Relaxed structures: Fm-3m Au(111) on Fdd2 TiP2S6(100)

16 cells of Au(111) on 1 of TiP2S6(100), with [1-10] along [010]; the film is strained by +4.6% and −4.8% in the plane and +0.2% along its normal. The learned potential PET-MAD placed the film on the substrate, for up to three pairs of terminations. DFT then relaxed up to 6 Å on each side of the interface, with the rest of the substrate held and the rest of the film rigid, and the same atoms of each slab alone.

The interface (Au80P20S60Ti10), relaxed in r2SCAN+rVV10:
170
Lattice="11.07 0 0 -5.535 10.5319 0 0 0 44.8" pbc="T T F"
S 7.407 0.259 6.54
S 8.138 3.623 6.814
P 7.427 1.815 7.639
S 5.141 5.648 8.073
S 5.674 8.954 8.423
S -0.288 1.654 8.557
S 5.776 2.41 8.69
Ti 7.094 4.406 8.698
P 5.964 7.119 9.184
P 8.917 1.783 9.327
S -3.229 6.522 9.642
S 2.419 0.289 10.125
Ti 11.048 0.005 10.31
S 8.623 3.552 10.329
S 2.538 3.619 10.436
S 8.647 0.176 10.521
S 2.896 7.027 10.527
P 4.831 7.132 11.1
P 2.087 1.854 11.339
S 5.469 8.806 12.037
S 0.234 1.638 12.112
S 0.334 5.537 12.088
Ti 2.753 5.269 12.215
S 5.201 5.484 12.193
S 5.335 1.664 12.341
S 0.223 8.876 12.365
P 3.464 1.858 13.075
P 0.696 7.123 13.28
S 7.962 0.273 14.008
S 3.02 3.612 13.99
S 2.557 6.91 14.033
Ti 5.535 0.005 14.131
S -2.557 6.91 14.23
S 3.108 0.273 14.255
S 8.05 3.612 14.273
P -0.696 7.123 14.983
P 7.606 1.858 15.188
S 5.745 1.644 15.941
S 5.875 5.539 15.916
S -0.253 8.878 15.899
Ti -2.768 5.271 16.04
S -0.21 1.644 16.139
S -0.34 5.539 16.163
S 5.788 8.878 16.181
P 8.999 1.858 16.891
P 6.231 7.123 17.097
S 2.427 0.273 17.824
S 8.555 3.612 17.807
S -2.978 6.91 17.849
Ti 0 0.005 17.948
S 2.978 6.91 18.047
S 8.643 0.273 18.072
S 2.515 3.612 18.089
P 4.839 7.123 18.8
P 2.071 1.858 19.005
S 0.34 5.539 19.733
S 5.282 8.878 19.715
S 0.21 1.644 19.758
Ti 2.768 5.271 19.856
S 5.325 1.644 19.955
S 5.195 5.539 19.98
S 0.253 8.878 19.998
P 3.464 1.858 20.708
P 0.677 7.12 20.928
S 2.99 3.609 21.622
S 2.559 6.915 21.639
Ti 5.485 0.01 21.804
S -2.577 6.844 21.777
S 3.1 0.267 21.903
S 8.2 3.473 22.02
S 8.08 0.067 22.295
P -0.763 7.106 22.629
P 7.575 1.893 23.099
S 5.545 8.818 23.136
S 5.767 5.377 23.229
S 5.594 1.755 23.505
S -0.389 8.891 23.539
Ti 8.153 5.316 23.674
S -0.491 5.603 23.941
P 5.864 7.12 24.231
S -0.526 1.442 24.599
Ti 3.834 9.803 24.553
S 2.472 7.804 24.906
P 8.655 1.997 25.015
S -3.452 7.077 25.271
S 8.267 3.884 25.678
P 4.231 7.276 25.725
S 7.774 0.499 26.061
S 5.017 8.997 26.548
S 4.205 5.528 26.808
Au 2.731 0.735 28.648
Au 8.29 0.999 28.611
Au -1.369 3.582 28.622
Au -2.727 6.14 28.648
Au -0.028 6.105 28.635
Au -1.396 8.692 28.608
Au 5.516 0.689 28.68
Au 0.008 1.036 28.689
Au 4.159 3.167 28.728
Au 1.413 3.496 28.685
Au 6.91 3.494 28.7
Au 2.688 6.15 28.705
Au 1.329 8.701 28.69
Au -4.13 8.757 28.742
Au 5.63 6.12 28.768
Au 4.09 8.942 28.827
Au 6.886 1.791 31.039
Au 9.644 1.844 31.039
Au 2.77 4.427 31.043
Au 4.131 7.098 31.043
Au 4.13 1.734 31.112
Au 1.371 1.814 31.078
Au -0.013 4.442 31.063
Au 5.506 4.405 31.066
Au 8.282 4.447 31.057
Au 1.378 7.037 31.052
Au -1.399 7.061 31.073
Au 6.894 7.055 31.063
Au -2.782 9.679 31.076
Au -0.025 9.657 31.078
Au 2.726 9.75 31.072
Au 5.522 9.761 31.088
Au 1.354 0.128 33.407
Au 4.122 0.128 33.407
Au 6.889 0.128 33.407
Au 9.657 0.128 33.407
Au -0.029 2.761 33.407
Au 2.738 2.761 33.407
Au 5.506 2.761 33.407
Au 8.273 2.761 33.407
Au -1.413 5.394 33.407
Au 1.354 5.394 33.407
Au 4.122 5.394 33.407
Au 6.889 5.394 33.407
Au -2.797 8.027 33.407
Au -0.029 8.027 33.407
Au 2.738 8.027 33.407
Au 5.506 8.027 33.407
Au -0.031 1.065 35.784
Au 2.737 1.065 35.784
Au 5.504 1.065 35.784
Au 8.272 1.065 35.784
Au -1.414 3.698 35.784
Au 1.353 3.698 35.784
Au 4.121 3.698 35.784
Au 6.888 3.698 35.784
Au -2.798 6.331 35.784
Au -0.031 6.331 35.784
Au 2.737 6.331 35.784
Au 5.504 6.331 35.784
Au -4.182 8.964 35.784
Au -1.414 8.964 35.784
Au 1.353 8.964 35.784
Au 4.121 8.964 35.784
Au 1.356 2.025 38.218
Au 4.123 2.025 38.218
Au 6.891 2.025 38.218
Au 9.659 2.025 38.218
Au -0.028 4.658 38.218
Au 2.74 4.658 38.218
Au 5.507 4.658 38.218
Au 8.275 4.658 38.218
Au -1.412 7.291 38.218
Au 1.356 7.291 38.218
Au 4.123 7.291 38.218
Au 6.891 7.291 38.218
Au -2.795 9.924 38.218
Au -0.028 9.924 38.218
Au 2.74 9.924 38.218
Au 5.507 9.924 38.218

The strained slab of Fm-3m Au(111) alone (Au80), relaxed in r2SCAN+rVV10:
80
Lattice="11.07 0 0 -5.535 10.5319 0 0 0 23.04" pbc="T T F"
Au 0.027 0.776 6.794
Au 2.795 0.776 6.794
Au 5.563 0.776 6.794
Au 8.33 0.775 6.794
Au -1.356 3.409 6.794
Au 1.411 3.409 6.793
Au 4.179 3.409 6.793
Au 6.946 3.408 6.794
Au -2.74 6.042 6.794
Au 0.027 6.042 6.793
Au 2.795 6.041 6.794
Au 5.562 6.042 6.794
Au -4.124 8.675 6.794
Au -1.357 8.675 6.794
Au 1.411 8.674 6.794
Au 4.178 8.674 6.794
Au 1.393 1.76 9.178
Au 4.16 1.76 9.177
Au 6.928 1.76 9.178
Au 9.695 1.76 9.178
Au 0.009 4.394 9.177
Au 2.776 4.393 9.177
Au 5.544 4.393 9.177
Au 8.311 4.393 9.177
Au -1.375 7.026 9.177
Au 1.393 7.026 9.178
Au 4.16 7.026 9.178
Au 6.928 7.026 9.178
Au -2.758 9.659 9.178
Au 0.009 9.659 9.178
Au 2.777 9.659 9.178
Au 5.544 9.659 9.178
Au 1.379 0.097 11.516
Au 4.146 0.097 11.516
Au 6.914 0.097 11.516
Au 9.682 0.097 11.516
Au -0.005 2.73 11.516
Au 2.763 2.73 11.516
Au 5.53 2.73 11.516
Au 8.298 2.73 11.516
Au -1.389 5.363 11.516
Au 1.379 5.363 11.516
Au 4.146 5.363 11.516
Au 6.914 5.363 11.516
Au -2.772 7.996 11.516
Au -0.005 7.996 11.516
Au 2.763 7.996 11.516
Au 5.53 7.996 11.516
Au -0.006 1.034 13.893
Au 2.761 1.034 13.893
Au 5.529 1.034 13.893
Au 8.296 1.034 13.893
Au -1.39 3.667 13.893
Au 1.378 3.667 13.893
Au 4.145 3.667 13.893
Au 6.913 3.667 13.893
Au -2.774 6.3 13.893
Au -0.006 6.3 13.893
Au 2.761 6.3 13.893
Au 5.529 6.3 13.893
Au -4.157 8.933 13.893
Au -1.39 8.933 13.893
Au 1.378 8.933 13.893
Au 4.145 8.933 13.893
Au 1.38 1.994 16.326
Au 4.148 1.994 16.326
Au 6.915 1.994 16.326
Au 9.683 1.994 16.326
Au -0.003 4.627 16.326
Au 2.764 4.627 16.326
Au 5.532 4.627 16.326
Au 8.299 4.627 16.326
Au -1.387 7.26 16.326
Au 1.381 7.26 16.326
Au 4.148 7.26 16.326
Au 6.915 7.26 16.326
Au -2.771 9.893 16.326
Au -0.003 9.893 16.326
Au 2.764 9.893 16.326
Au 5.532 9.893 16.326
